Relaxed surfaces of LaInPd (P-62m)

Miller indices refer to the conventional cell with roughly a = 7.8 Å, c = 4.1 Å. A slab's termination, or an adsorbate's site, needn't be the most stable one. Unless it was free, the lattice is the bulk crystal's, which may come from another functional.

A (11-21) slab (12 In, 12 La and 12 Pd atoms), relaxed in r2SCAN with the first 18 atoms held:
36
Lattice="8.8252 0 0 -1.491 8.6984 0 0 0 25.6053" pbc="T T F"
In 0.132 0.156 10.659
Pd 1.948 2.31 10.688
La 5.321 6.311 11.173
In 4.606 2.899 11.412
In 2.08 5.029 11.412
La 7.922 3.268 11.865
La 1.882 8.36 11.865
Pd 6.36 0.566 12.107
Pd -0.517 6.364 12.107
In 2.08 2.466 13.498
Pd 3.895 4.62 13.527
La 7.269 8.621 14.012
In 6.554 5.209 14.251
In 4.027 7.339 14.251
La 5.321 1.971 14.704
La 1.044 5.578 14.704
Pd 8.308 2.876 14.946
Pd 1.431 8.675 14.946
In 5.478 6.497 7.862
Pd 7.198 8.536 8.056
In 2.571 0.584 8.485
In 0.141 2.633 8.485
La 3.38 4.008 8.455
La 5.978 0.948 8.984
La -0.075 6.052 8.984
Pd 6.311 4.034 9.241
Pd 2.91 6.902 9.241
Pd 5.833 6.918 16.34
In 4.001 4.745 16.496
La 1.888 2.239 16.755
In 7.521 0.872 17.17
In -0.411 7.561 17.17
La 7.212 4.303 17.425
La 3.023 7.835 17.425
Pd 5.041 2.225 17.476
Pd 1.342 5.344 17.476

A (11-21) slab (24 In, 24 La and 24 Pd atoms), relaxed in r2SCAN with the first 26 atoms held:
72
Lattice="8.8252 0 0 2.982 17.3968 0 0 0 27.0248" pbc="T T F"
La 3.373 0.339 11.865
La 9.413 5.431 11.865
La 4.864 9.037 11.865
La 10.904 14.129 11.865
Pd 0.974 2.334 12.107
Pd 7.851 8.133 12.107
Pd 2.465 11.032 12.107
Pd 9.342 16.831 12.107
Pd 5.386 4.078 13.527
In 3.571 6.232 13.498
Pd 6.877 12.777 13.527
In 5.062 14.93 13.498
La 8.76 0.077 14.012
La 10.251 8.776 14.012
In 5.518 1.359 14.251
In 8.044 3.489 14.251
In 7.009 10.057 14.251
In 9.535 12.187 14.251
La 2.535 3.121 14.704
La 6.812 6.727 14.704
La 4.026 11.819 14.704
La 8.303 15.425 14.704
Pd 2.922 0.024 14.946
Pd 9.799 5.823 14.946
Pd 4.413 8.722 14.946
Pd 11.29 14.521 14.946
In 6.985 2.195 7.921
Pd 8.719 0.155 8.172
La 4.873 4.693 8.478
La 6.456 13.263 8.496
In 3.207 14.747 8.467
In 5.585 16.742 8.503
In 1.656 6.026 8.622
In 4.06 8.068 8.582
La 1.43 2.584 8.985
La 8.997 16.445 9.031
La 7.446 7.704 9.111
La 2.95 11.395 9.125
Pd 4.419 1.774 9.258
Pd 7.814 4.682 9.251
Pd 5.727 10.452 9.358
Pd 9.376 13.491 9.369
In 1.632 8.528 10.525
Pd 4.953 15.041 10.72
Pd 3.472 6.372 10.796
In 3.156 17.2 10.789
La 6.828 2.375 11.241
La 8.319 11.065 11.199
In 3.543 3.639 11.387
In 6.125 5.794 11.419
In 5.076 12.36 11.447
In 7.596 14.502 11.421
Pd 7.374 1.737 16.331
Pd 8.831 10.44 16.334
In 5.526 3.935 16.426
In 6.995 12.61 16.478
La 3.389 6.439 16.747
La 4.872 15.166 16.807
In 1.248 1.202 17.141
In 10.425 16.381 17.133
In 9.013 7.794 17.157
In 2.591 9.816 17.154
La 6.008 9.542 17.431
La 4.59 0.866 17.522
Pd 2.915 3.462 17.473
La 8.69 4.361 17.492
Pd 6.525 6.458 17.473
Pd 4.345 12.017 17.481
La 10.208 13.041 17.455
Pd 7.945 15.087 17.483
Pd 3.667 16.596 18.863
In 7.762 1.275 19.156

A (20-21) slab (12 In, 12 La and 12 Pd atoms), relaxed in r2SCAN with the first 15 atoms held:
36
Lattice="7.7907 0 0 3.8954 10.6901 0 0 0 25.2454" pbc="T T F"
Pd 0 0 10.884
La 4.561 0 10.884
In 6.837 2.651 10.91
In 2.941 8.039 10.857
La 9.406 4.981 11.33
Pd 7.791 7.663 11.32
In 1.908 1.608 12.192
Pd 3.895 6.243 13.064
La 5.51 8.925 13.053
In 6.837 0.565 13.473
La 4.561 3.216 13.5
Pd 7.791 3.216 13.5
In 6.837 5.867 13.527
Pd 3.895 0.189 13.936
La 9.406 8.197 13.947
La 5.579 2.548 7.967
In 2.939 4.793 8.13
Pd 7.992 10.517 8.13
In 10.833 10.095 8.225
La 8.521 7.48 8.289
Pd 3.758 7.343 8.426
La 1.64 1.768 8.754
Pd 7.93 4.369 8.845
In 5.768 9.098 9.388
Pd 3.917 3.021 10.378
La 5.522 5.726 10.393
In 1.906 4.821 14.97
La 1.61 1.432 15.61
Pd 3.918 9.456 15.728
Pd 7.763 6.533 16.002
In 6.932 3.85 16.15
La 4.628 6.458 16.115
Pd 4.084 3.417 16.258
In 6.823 9.149 16.254
La 5.54 0.729 16.437
In 9.562 8.124 17.248

A (10-11) slab (9 In, 9 La and 9 Pd atoms), relaxed in r2SCAN with the first 11 atoms held:
27
Lattice="7.7907 0 0 3.8954 7.919 0 0 0 25.9355" pbc="T T F"
La 5.51 5.536 11.051
In 1.908 1.085 11.352
La 9.406 4.554 11.654
In 10.732 7.597 12.217
Pd 7.791 7.088 12.53
La 4.561 2.171 13.119
Pd 7.791 2.171 13.119
Pd 3.895 5.172 13.707
In 6.837 4.664 14.02
La 5.51 7.706 14.583
In 1.908 3.256 14.885
In 5.849 6.814 7.986
La 1.52 2.447 8.296
In 3.037 5.476 8.716
Pd 7.958 5.014 9.061
La 4.673 0.055 9.582
Pd 7.793 0.056 9.589
Pd 3.785 2.956 10.151
In 6.761 2.579 10.379
La 9.419 6.692 15.25
In 6.711 1.789 15.817
Pd 3.78 1.369 16.114
La 4.65 4.268 16.588
Pd 7.749 4.325 16.611
Pd 4.133 7.439 17.054
In 6.865 6.74 17.503
La 1.464 1.911 17.871

A (11-20) slab (9 In, 9 La and 9 Pd atoms), relaxed in r2SCAN with the first 9 atoms held:
27
Lattice="4.146 0 0 0 13.4939 0 0 0 26.2924" pbc="T T F"
In 2.073 5.095 11.715
In 2.073 8.399 11.715
Pd 2.073 2.249 12.669
Pd 0 6.747 12.669
Pd 2.073 11.245 12.669
La 0 0 13.335
La 0 3.95 14.284
La 0 9.544 14.284
In 2.073 6.747 14.577
In 2.073 1.636 7.896
In 2.073 11.858 7.896
Pd 0 0 8.797
Pd 2.073 4.369 9
Pd 2.073 9.125 9
La 0 6.747 9.414
La 0 2.806 10.398
La 0 10.688 10.398
In 2.073 0 10.731
In 2.073 1.686 15.588
In 2.073 11.808 15.588
Pd 0 0 16.378
Pd 2.073 4.475 16.615
Pd 2.073 9.019 16.615
La 0 6.747 17.133
La 0 2.711 18.035
La 0 10.783 18.035
In 2.073 0 18.365
